Relaxed point defects in Ti2SiC (P63/mmc)

Each is one defect in a periodic cell, named by the atoms that it adds and removes. Nearby atoms may have rearranged, and its site needn't be the most stable one. Unless it was free, the lattice is the bulk crystal's, which may come from another functional.

S in place of one C atom (C23SSi24Ti48), relaxed in r2SCAN:
96
Lattice="-9.1368 -5.2751 0 9.1368 -5.2751 0 0 0 12.8047" pbc="T T T"
C -4.566 -7.911 0.001
C -1.53 -7.895 0.001
C 1.535 -7.895 0.001
S -9.134 -5.274 0.001
C -6.07 -5.274 0.001
C -3.043 -5.273 0.001
C 0.003 -5.274 0.001
C 3.049 -5.274 0.001
C 6.075 -5.274 0.001
C -1.529 -2.652 0.001
C 1.535 -2.652 0.001
C -4.566 -2.636 0
Ti -6.075 -7.04 1.176
Ti -3.052 -7.018 1.178
Ti 0.003 -7.016 1.176
Ti 3.058 -7.018 1.178
Ti -4.549 -4.393 1.178
Ti -1.528 -4.41 1.178
Ti 1.533 -4.41 1.178
Ti 4.554 -4.393 1.178
Ti -3.057 -1.765 1.176
Ti -1.637 -9.602 1.262
Ti -7.495 -4.327 1.262
Ti 0.003 -1.891 1.262
Si 0.003 -8.754 3.212
Si -3.141 -8.732 3.224
Si -7.579 -6.17 3.212
Si -4.57 -6.164 3.209
Si 1.513 -6.151 3.209
Si 4.574 -6.164 3.209
Si -1.51 -6.149 3.209
Si 0.004 -3.629 3.224
Si -5.986 -3.456 3.223
Si -3.051 -3.507 3.209
Si 3.057 -3.509 3.209
Si -1.553 -0.897 3.212
Ti -1.525 -9.667 5.218
Ti -6.087 -7.033 5.236
Ti -3.044 -7.027 5.234
Ti 0.002 -7.03 5.236
Ti 3.049 -7.027 5.235
Ti -7.608 -4.392 5.218
Ti -4.562 -4.396 5.235
Ti -1.524 -4.398 5.234
Ti 1.529 -4.398 5.234
Ti 4.566 -4.396 5.234
Ti -3.045 -1.758 5.237
Ti 0.002 -1.762 5.218
C -4.566 -7.911 6.403
C -1.519 -7.914 6.403
C 1.524 -7.914 6.403
C -9.134 -5.274 6.403
C -6.092 -5.274 6.403
C -3.043 -5.274 6.404
C 0.002 -5.274 6.403
C 3.048 -5.274 6.404
C 6.096 -5.274 6.403
C -4.566 -2.636 6.404
C -1.519 -2.634 6.403
C 1.524 -2.634 6.403
Ti -3.045 -8.79 7.57
Ti 0.002 -8.786 7.588
Ti -7.607 -6.155 7.588
Ti -4.562 -6.151 7.572
Ti -1.524 -6.15 7.572
Ti 1.529 -6.15 7.572
Ti 4.566 -6.151 7.573
Ti -6.087 -3.515 7.57
Ti -3.044 -3.52 7.573
Ti 0.002 -3.517 7.57
Ti 3.048 -3.52 7.572
Ti -1.525 -0.88 7.588
Si -1.548 -9.652 9.595
Si -5.984 -7.091 9.583
Si -3.056 -7.043 9.598
Si 3.06 -7.041 9.598
Si 0.004 -6.912 9.583
Si -7.585 -4.379 9.595
Si -4.568 -4.38 9.598
Si -1.505 -4.402 9.598
Si 1.509 -4.4 9.598
Si 4.572 -4.378 9.598
Si -3.144 -1.815 9.583
Si 0.004 -1.789 9.595
Ti 0.003 -8.655 11.545
Ti -7.495 -6.22 11.545
Ti -1.637 -0.945 11.545
Ti -3.056 -8.782 11.63
Ti -4.549 -6.153 11.628
Ti 4.554 -6.153 11.628
Ti -1.528 -6.138 11.628
Ti 1.534 -6.138 11.628
Ti -6.075 -3.508 11.63
Ti -3.052 -3.53 11.628
Ti 0.003 -3.531 11.63
Ti 3.057 -3.529 11.628
